Relaxed structures: In0.3125Ga0.6875As/In0.375Al0.5625Ga0.0625As on InP(001)

Each layer is strained to the substrate's lattice, and an alloy is one quasirandom cell.

A superlattice of the two layers (Al14As48Ga16In18), relaxed in r2SCAN:
96
Lattice="8.3226 0 0 0 8.3226 0 0 0 34.3324" pbc="T T T"
In 8.318 4.18 0.726
In 4.168 8.309 0.724
In 8.318 8.304 0.714
Ga 4.177 4.185 0.763
As 2.167 4.159 2.23
As 6.161 4.252 2.201
As 2.08 0.006 2.301
As 6.246 8.232 2.27
Ga 2.097 6.23 3.632
Ga 6.229 6.227 3.639
Ga 2.099 2.095 3.654
In 6.233 2.098 3.672
As 4.173 6.241 5.009
As 8.313 6.227 4.989
As 0.101 2.089 5.104
As 4.066 2.079 5.125
Ga 0.005 4.192 6.404
Ga 4.158 4.194 6.407
Ga 0.005 8.285 6.409
Ga 4.158 8.287 6.411
As 2.081 4.262 7.726
As 2.092 8.22 7.748
As 6.228 0.002 7.795
As 6.242 4.161 7.772
In 2.098 2.093 9.181
Ga 6.226 2.098 9.176
Ga 2.095 6.227 9.157
Ga 6.229 6.228 9.158
As 0.014 6.243 10.469
As 4.146 6.164 10.542
As 8.225 2.076 10.589
As 4.258 2.172 10.664
In 0.012 4.201 12.088
Ga 4.161 4.21 12.054
In 0.012 8.279 12.098
In 4.157 8.289 12.088
As 6.133 4.284 13.496
As 2.197 4.167 13.571
As 6.242 8.206 13.625
As 2.089 0.003 13.696
Ga 2.128 2.118 15.008
In 6.211 2.12 14.96
Ga 2.122 6.212 15.006
Ga 6.203 6.206 15.001
As 8.309 6.127 16.309
As 0.08 2.191 16.378
As 4.178 6.238 16.43
As 4.096 2.081 16.497
Al 4.178 4.173 17.805
Al 8.302 4.175 17.796
Al 4.179 8.308 17.81
In 8.29 8.3 17.798
As 2.078 4.184 19.071
As 6.238 4.162 19.214
As 2.182 8.305 19.184
As 6.125 8.321 19.327
In 2.114 2.119 20.657
Al 6.207 2.112 20.651
In 2.115 6.206 20.696
Al 6.206 6.21 20.653
As 8.221 2.081 22.045
As 8.213 6.24 22.057
As 4.263 2.192 22.162
As 4.273 6.131 22.175
In 4.194 0.002 23.622
In 8.288 0.001 23.621
Al 4.195 4.16 23.627
In 8.287 4.158 23.625
As 2.184 4.154 25.064
As 6.131 4.159 25.122
As 2.08 0 25.171
As 6.242 0 25.232
Al 2.112 2.107 26.483
Al 6.213 2.109 26.487
Ga 2.115 6.209 26.482
Al 6.214 6.212 26.486
As 8.31 2.187 27.775
As 8.31 6.137 27.787
As 4.176 2.079 27.88
As 4.18 6.242 27.892
Al 4.19 0.005 29.248
Al 4.19 4.155 29.236
Al 8.285 4.156 29.233
In 8.272 0.005 29.25
As 2.077 4.149 30.481
As 2.183 0.014 30.607
As 6.234 4.159 30.67
As 6.114 0.004 30.794
In 2.116 2.126 32.119
Al 6.203 2.12 32.118
In 2.114 6.2 32.072
Al 6.201 6.205 32.102
As 8.222 2.085 33.504
As 8.237 6.238 33.462
As 4.259 2.2 33.636
As 4.238 6.127 33.595
